Relaxed structures: Pm-3m ThTe(111) on R-3m NiCl2(0001)

3 cells of ThTe(111) on 7 of NiCl2(0001), with [11-2] along [1-540]; the film is strained by −3.4% and −3.4% in the plane and +4.8% along its normal. The learned potential PET-MAD placed the film on the substrate, for up to three pairs of terminations. DFT then relaxed up to 6 Å on each side of the interface, with the rest of the substrate held and the rest of the film rigid, and the same atoms of each slab alone.

The interface (56 Cl, 28 Ni, 18 Te and 18 Th atoms), relaxed in r2SCAN+rVV10:
120
Lattice="-1.723 8.9528 0 -6.8919 -5.9685 0 0 0 48" pbc="T T F"
Cl -6.892 -3.979 6.519
Cl -5.169 -0.995 6.519
Cl -1.723 -0.995 6.519
Cl -6.892 1.989 6.519
Cl -3.446 1.989 6.519
Cl -5.169 4.974 6.519
Cl -1.723 4.974 6.519
Ni -5.169 -2.984 7.838
Ni -6.892 0 7.838
Ni -3.446 0 7.838
Ni 0 0 7.838
Ni -5.169 2.984 7.838
Ni -1.723 2.984 7.838
Ni -3.446 5.968 7.838
Cl -6.892 -1.99 9.157
Cl -3.446 -1.99 9.157
Cl -5.169 0.995 9.157
Cl -1.723 0.995 9.157
Cl -6.892 3.979 9.157
Cl -3.446 3.979 9.157
Cl -1.723 6.963 9.157
Cl -5.169 -2.984 12.218
Cl -6.892 0 12.218
Cl -3.446 0 12.218
Cl 0 0 12.218
Cl -5.169 2.984 12.218
Cl -1.723 2.984 12.218
Cl -3.446 5.968 12.218
Ni -6.892 -1.99 13.537
Ni -3.446 -1.99 13.537
Ni -5.169 0.995 13.537
Ni -1.723 0.995 13.537
Ni -6.892 3.979 13.537
Ni -3.446 3.979 13.537
Ni -1.723 6.963 13.537
Cl -6.892 -3.979 14.856
Cl -5.169 -0.995 14.856
Cl -1.723 -0.995 14.856
Cl -6.892 1.989 14.856
Cl -3.446 1.989 14.856
Cl -5.169 4.974 14.856
Cl -1.723 4.974 14.856
Cl -6.892 -1.99 17.916
Cl -3.446 -1.99 17.916
Cl -5.169 0.995 17.916
Cl -1.723 0.995 17.916
Cl -6.892 3.979 17.916
Cl -3.446 3.979 17.916
Cl -1.723 6.963 17.916
Ni -6.892 -3.979 19.235
Ni -5.169 -0.995 19.235
Ni -1.723 -0.995 19.235
Ni -6.892 1.989 19.235
Ni -3.446 1.989 19.235
Ni -5.169 4.974 19.235
Ni -1.723 4.974 19.235
Cl -5.169 -2.984 20.554
Cl -6.892 0 20.554
Cl -3.446 0 20.554
Cl 0 0 20.554
Cl -5.169 2.984 20.554
Cl -1.723 2.984 20.554
Cl -3.446 5.968 20.554
Cl -5.151 -0.981 23.557
Cl -6.876 1.839 23.601
Cl -3.569 1.936 23.619
Cl -1.728 4.799 23.641
Cl -6.907 -4.069 23.725
Cl -1.739 -1.016 23.677
Cl -5.245 4.895 23.694
Ni -3.457 5.871 24.747
Ni -5.19 -2.959 24.802
Ni -6.807 -0.083 24.799
Ni -3.574 0.028 24.825
Ni -8.586 2.857 24.826
Ni -5.258 2.786 24.877
Ni -1.807 2.863 24.853
Cl -3.468 -2.007 26.34
Cl -1.742 6.721 26.289
Cl -6.734 -2.03 26.392
Cl -1.973 1.022 26.42
Cl -3.608 3.864 26.412
Cl -6.994 3.568 26.491
Cl -5.268 0.729 28.005
Th -4.964 -2.244 28.696
Th -7.959 1.911 28.747
Th -2.912 2.457 28.735
Te -7.721 -1.244 29.808
Te -2.374 -0.466 29.791
Te -5.726 3.792 29.855
Th -5.274 0.686 30.996
Th -6.998 -4.278 31.063
Th -3.543 5.667 31.11
Te -4.716 -2.286 32.157
Te -8.126 1.692 32.154
Te -2.981 2.654 32.16
Th -7.573 -1.306 33.309
Th -2.408 -0.312 33.312
Th -5.85 3.672 33.311
Te -6.999 -4.291 34.455
Te -5.276 0.683 34.455
Te -3.553 5.657 34.455
Th -4.701 -2.301 35.621
Th -8.147 1.678 35.621
Th -2.978 2.673 35.621
Te -7.572 -1.305 36.746
Te -2.404 -0.31 36.746
Te -5.849 3.669 36.746
Th -7 -4.289 37.927
Th -5.277 0.685 37.927
Th -3.555 5.658 37.927
Te -4.703 -2.299 38.93
Te -8.149 1.68 38.93
Te -2.98 2.675 38.93
Th -7.578 -1.303 40.142
Th -2.409 -0.309 40.142
Th -5.855 3.67 40.142
Te -7.002 -4.285 41.317
Te -5.279 0.689 41.317
Te -3.556 5.663 41.317

The strained slab of Pm-3m ThTe(111) alone (18 Te and 18 Th atoms), relaxed in r2SCAN+rVV10:
36
Lattice="-1.723 8.9528 0 -6.8919 -5.9685 0 0 0 25.92" pbc="T T F"
Te -1.609 -0.747 6.673
Te -1.139 4.035 6.877
Te -5.919 4.157 6.877
Th -4.76 -1.6 7.03
Th -7.147 1.172 7.048
Th -3.556 1.871 7.032
Th -7.038 -4.49 8.74
Th -3.559 5.551 8.742
Th -5.277 0.523 9.375
Te -8.24 1.55 10.048
Te -4.743 -2.516 10.092
Te -2.977 2.581 10.094
Th -7.633 -1.447 11.33
Th -2.448 -0.456 11.314
Th -5.909 3.53 11.332
Te -7.049 -4.433 12.515
Te -5.326 0.541 12.515
Te -3.603 5.515 12.515
Th -4.752 -2.443 13.68
Th -8.198 1.536 13.68
Th -3.029 2.531 13.68
Te -7.623 -1.447 14.806
Te -2.454 -0.452 14.806
Te -5.9 3.527 14.806
Th -7.051 -4.431 15.986
Th -5.328 0.543 15.986
Th -3.605 5.516 15.986
Te -4.753 -2.441 16.989
Te -8.199 1.538 16.989
Te -3.03 2.533 16.989
Th -7.629 -1.445 18.201
Th -2.46 -0.451 18.201
Th -5.906 3.528 18.201
Te -7.053 -4.427 19.376
Te -5.33 0.547 19.376
Te -3.607 5.521 19.376

The strained slab of Pm-3m ThTe(111) alone (18 Te and 18 Th atoms), relaxed in r2SCAN+rVV10:
36
Lattice="-1.723 8.9528 0 -6.8919 -5.9685 0 0 0 25.6" pbc="T T F"
Te -5.207 -0.934 6.662
Te -0.038 0.061 6.662
Te -3.484 4.04 6.663
Th -2.334 -1.929 7.793
Th -5.78 2.05 7.793
Th -0.611 3.045 7.793
Te -4.639 -3.916 9.011
Te -2.916 1.058 9.011
Te -1.193 6.032 9.011
Th -5.207 -0.934 10.027
Th -0.038 0.061 10.027
Th -3.484 4.04 10.027
Te -2.327 -1.931 11.194
Te -5.773 2.048 11.194
Te -0.604 3.042 11.194
Th -4.621 -3.922 12.32
Th -2.898 1.052 12.32
Th -1.175 6.025 12.32
Te -5.196 -0.938 13.486
Te -0.027 0.057 13.486
Te -3.473 4.036 13.486
Th -2.324 -1.93 14.629
Th -5.77 2.049 14.629
Th -0.601 3.043 14.629
Te -4.624 -3.921 15.771
Te -2.901 1.052 15.771
Te -1.178 6.026 15.771
Th -5.201 -0.936 16.886
Th -0.032 0.059 16.886
Th -3.478 4.038 16.886
Te -2.324 -1.934 18.259
Te -5.77 2.045 18.259
Te -0.601 3.04 18.259
Th -4.622 -3.922 18.979
Th -2.899 1.052 18.979
Th -1.176 6.025 18.979
